Relaxed structures from a DFT study of N2 adsorbed on Ir(111), with a quarter layer of O in fcc hollows (2×2)

They can include metastable forms and reference structures, such as a clean host or a free molecule. Learned potentials proposed many of the starting structures, and made any amorphous part.

A slab (Ir64N2O4), relaxed in r2SCAN+rVV10 with the first 32 atoms held:
70
Lattice="10.8437 0 0 -5.4218 9.3909 0 0 0 25" pbc="T T F"
Ir 0 1.565 5
Ir 2.711 1.565 5
Ir 5.422 1.565 5
Ir 8.133 1.565 5
Ir -1.355 3.913 5
Ir 1.355 3.913 5
Ir 4.066 3.913 5
Ir 6.777 3.913 5
Ir -2.711 6.261 5
Ir 0 6.261 5
Ir 2.711 6.261 5
Ir 5.422 6.261 5
Ir -4.066 8.608 5
Ir -1.355 8.608 5
Ir 1.355 8.608 5
Ir 4.066 8.608 5
Ir 1.355 0.783 7.213
Ir 4.066 0.783 7.213
Ir 6.777 0.783 7.213
Ir 9.488 0.783 7.213
Ir 0 3.13 7.213
Ir 2.711 3.13 7.213
Ir 5.422 3.13 7.213
Ir 8.133 3.13 7.213
Ir -1.355 5.478 7.213
Ir 1.355 5.478 7.213
Ir 4.066 5.478 7.213
Ir 6.777 5.478 7.213
Ir -2.711 7.826 7.213
Ir 0 7.826 7.213
Ir 2.711 7.826 7.213
Ir 5.422 7.826 7.213
Ir 1.355 2.348 9.396
Ir 4.07 2.348 9.38
Ir 6.785 2.347 9.395
Ir -1.352 2.356 9.4
Ir -2.699 4.689 9.392
Ir -0.006 4.688 9.4
Ir 2.716 4.689 9.378
Ir 5.425 4.689 9.382
Ir -4.06 7.044 9.382
Ir -1.351 7.037 9.395
Ir 1.358 7.045 9.38
Ir 4.071 7.041 9.396
Ir -5.414 9.389 9.378
Ir -2.71 9.388 9.38
Ir 0.008 9.386 9.378
Ir 2.711 9.388 9.38
Ir 0.068 1.581 11.623
Ir 2.661 1.594 11.632
Ir 5.47 1.591 11.629
Ir 8.063 1.585 11.622
Ir 1.376 3.846 11.623
Ir 6.756 3.838 11.625
Ir 4.068 3.912 11.556
Ir -2.657 6.316 11.625
Ir -0.051 6.311 11.622
Ir 2.772 6.293 11.632
Ir 5.36 6.296 11.633
Ir 4.069 8.539 11.633
Ir -4.064 8.607 11.556
Ir -1.353 8.553 11.629
Ir 1.359 8.606 11.559
Ir -1.354 3.912 11.705
O 4.068 0.782 12.845
O 9.486 0.781 12.829
O 1.356 5.481 12.829
O 6.778 5.477 12.823
N -1.366 3.918 13.636
N -1.38 3.924 14.744

A slab (Ir64N2O4), relaxed in rev-vdW-DF2 with the first 32 atoms held:
70
Lattice="10.9141 0 0 -5.4571 9.4519 0 0 0 25.1625" pbc="T T F"
Ir 0 1.575 5.032
Ir 2.729 1.575 5.032
Ir 5.457 1.575 5.032
Ir 8.186 1.575 5.032
Ir -1.364 3.938 5.032
Ir 1.364 3.938 5.032
Ir 4.092 3.938 5.032
Ir 6.821 3.938 5.032
Ir -2.729 6.302 5.032
Ir 0 6.302 5.032
Ir 2.729 6.302 5.032
Ir 5.457 6.302 5.032
Ir -4.092 8.664 5.032
Ir -1.364 8.664 5.032
Ir 1.364 8.664 5.032
Ir 4.092 8.664 5.032
Ir 1.364 0.788 7.26
Ir 4.092 0.788 7.26
Ir 6.821 0.788 7.26
Ir 9.55 0.788 7.26
Ir 0 3.15 7.26
Ir 2.729 3.15 7.26
Ir 5.457 3.15 7.26
Ir 8.186 3.15 7.26
Ir -1.364 5.514 7.26
Ir 1.364 5.514 7.26
Ir 4.092 5.514 7.26
Ir 6.821 5.514 7.26
Ir -2.729 7.877 7.26
Ir 0 7.877 7.26
Ir 2.729 7.877 7.26
Ir 5.457 7.877 7.26
Ir -1.363 2.364 9.442
Ir 4.099 2.363 9.443
Ir -2.722 4.722 9.439
Ir 0 4.724 9.441
Ir 2.735 4.725 9.439
Ir 5.458 4.724 9.442
Ir -4.09 7.089 9.442
Ir -5.454 9.447 9.439
Ir -2.725 9.447 9.443
Ir 1.368 2.361 9.463
Ir 6.825 2.357 9.462
Ir -1.357 7.089 9.462
Ir 1.367 7.099 9.461
Ir 4.092 7.089 9.462
Ir 0.012 9.445 9.455
Ir 2.722 9.445 9.461
Ir -1.361 3.937 11.633
Ir 4.095 3.938 11.63
Ir -4.091 8.663 11.63
Ir 0.056 1.605 11.705
Ir 2.672 1.608 11.706
Ir 5.505 1.63 11.697
Ir 8.14 1.624 11.694
Ir 1.366 3.875 11.705
Ir 6.823 3.888 11.702
Ir -2.683 6.325 11.701
Ir -0.064 6.316 11.694
Ir 2.793 6.313 11.695
Ir 5.411 6.328 11.705
Ir -1.387 8.596 11.697
Ir 4.114 8.603 11.695
Ir 1.365 8.663 11.78
O 4.094 0.787 12.918
O 9.551 0.789 12.923
O 1.363 5.512 12.923
O 6.823 5.512 12.937
N 1.363 8.666 13.719
N 1.361 8.666 14.836

A slab (Ir64N2O4), relaxed in vdW-DF2 with the first 32 atoms held:
70
Lattice="11.2731 0 0 -5.6365 9.7628 0 0 0 25.99" pbc="T T F"
Ir 0 1.627 5.198
Ir 2.818 1.627 5.198
Ir 5.637 1.627 5.198
Ir 8.455 1.627 5.198
Ir -1.409 4.068 5.198
Ir 1.409 4.068 5.198
Ir 4.227 4.068 5.198
Ir 7.045 4.068 5.198
Ir -2.818 6.509 5.198
Ir 0 6.509 5.198
Ir 2.818 6.509 5.198
Ir 5.637 6.509 5.198
Ir -4.227 8.949 5.198
Ir -1.409 8.949 5.198
Ir 1.409 8.949 5.198
Ir 4.227 8.949 5.198
Ir 1.409 0.814 7.499
Ir 4.227 0.814 7.499
Ir 7.045 0.814 7.499
Ir 9.864 0.814 7.499
Ir 0 3.254 7.499
Ir 2.818 3.254 7.499
Ir 5.637 3.254 7.499
Ir 8.455 3.254 7.499
Ir -1.409 5.695 7.499
Ir 1.409 5.695 7.499
Ir 4.227 5.695 7.499
Ir 7.045 5.695 7.499
Ir -2.818 8.136 7.499
Ir 0 8.136 7.499
Ir 2.818 8.136 7.499
Ir 5.637 8.136 7.499
Ir -1.41 2.441 9.742
Ir 4.232 2.44 9.744
Ir -2.81 4.877 9.735
Ir 0 4.882 9.741
Ir 2.826 4.881 9.738
Ir 5.636 4.88 9.74
Ir -4.226 7.322 9.74
Ir -5.633 9.757 9.738
Ir -2.815 9.759 9.744
Ir 1.409 2.441 9.768
Ir 7.045 2.436 9.764
Ir -1.405 7.324 9.764
Ir 1.41 7.333 9.768
Ir 4.222 7.325 9.764
Ir 0.013 9.756 9.758
Ir 2.81 9.757 9.768
Ir -1.404 4.065 12.002
Ir 4.229 4.066 11.999
Ir -4.225 8.949 11.999
Ir 0.097 1.682 12.109
Ir 2.713 1.688 12.109
Ir 5.727 1.712 12.099
Ir 8.361 1.712 12.095
Ir 1.41 3.956 12.109
Ir 7.048 3.986 12.106
Ir -2.746 6.547 12.105
Ir -0.119 6.547 12.095
Ir 2.932 6.543 12.097
Ir 5.557 6.555 12.11
Ir -1.437 8.829 12.099
Ir 4.254 8.835 12.097
Ir 1.411 8.947 12.166
O 4.228 0.813 13.221
O 9.861 0.815 13.228
O 1.406 5.697 13.228
O 7.044 5.696 13.28
N 1.406 8.952 14.181
N 1.404 8.952 15.295

A slab (Ir64N2O4), relaxed in RPBE with the first 32 atoms held:
70
Lattice="10.9911 0 0 -5.4956 9.5186 0 0 0 25.34" pbc="T T F"
Ir 0 1.586 5.068
Ir 2.748 1.586 5.068
Ir 5.496 1.586 5.068
Ir 8.244 1.586 5.068
Ir -1.373 3.966 5.068
Ir 1.373 3.966 5.068
Ir 4.121 3.966 5.068
Ir 6.869 3.966 5.068
Ir -2.748 6.346 5.068
Ir 0 6.346 5.068
Ir 2.748 6.346 5.068
Ir 5.496 6.346 5.068
Ir -4.121 8.725 5.068
Ir -1.373 8.725 5.068
Ir 1.373 8.725 5.068
Ir 4.121 8.725 5.068
Ir 1.373 0.794 7.311
Ir 4.121 0.794 7.311
Ir 6.869 0.794 7.311
Ir 9.617 0.794 7.311
Ir 0 3.173 7.311
Ir 2.748 3.173 7.311
Ir 5.496 3.173 7.311
Ir 8.244 3.173 7.311
Ir -1.373 5.553 7.311
Ir 1.373 5.553 7.311
Ir 4.121 5.553 7.311
Ir 6.869 5.553 7.311
Ir -2.748 7.932 7.311
Ir 0 7.932 7.311
Ir 2.748 7.932 7.311
Ir 5.496 7.932 7.311
Ir -1.373 2.381 9.505
Ir 1.378 2.377 9.527
Ir 4.129 2.38 9.506
Ir 6.873 2.373 9.527
Ir -2.741 4.755 9.502
Ir 0 4.757 9.504
Ir 2.755 4.759 9.502
Ir 5.496 4.757 9.504
Ir -4.119 7.139 9.504
Ir -1.366 7.139 9.527
Ir 4.12 7.14 9.528
Ir 1.377 7.151 9.527
Ir -5.492 9.513 9.502
Ir -2.744 9.513 9.506
Ir 0.013 9.511 9.52
Ir 2.74 9.51 9.527
Ir -1.371 3.965 11.708
Ir 4.124 3.966 11.706
Ir -4.12 8.724 11.706
Ir 0.058 1.618 11.786
Ir 2.688 1.621 11.788
Ir 5.544 1.641 11.779
Ir 8.198 1.635 11.776
Ir 1.376 3.9 11.786
Ir 6.871 3.915 11.784
Ir -2.702 6.37 11.783
Ir -0.065 6.361 11.776
Ir 2.812 6.358 11.777
Ir 5.449 6.373 11.787
Ir -1.397 8.657 11.779
Ir 4.143 8.665 11.777
Ir 1.375 8.724 11.888
O 4.117 0.796 13.009
O 9.624 0.799 13.015
O 1.372 5.544 13.015
O 6.871 5.551 13.031
N 1.372 8.727 13.838
N 1.37 8.728 14.959
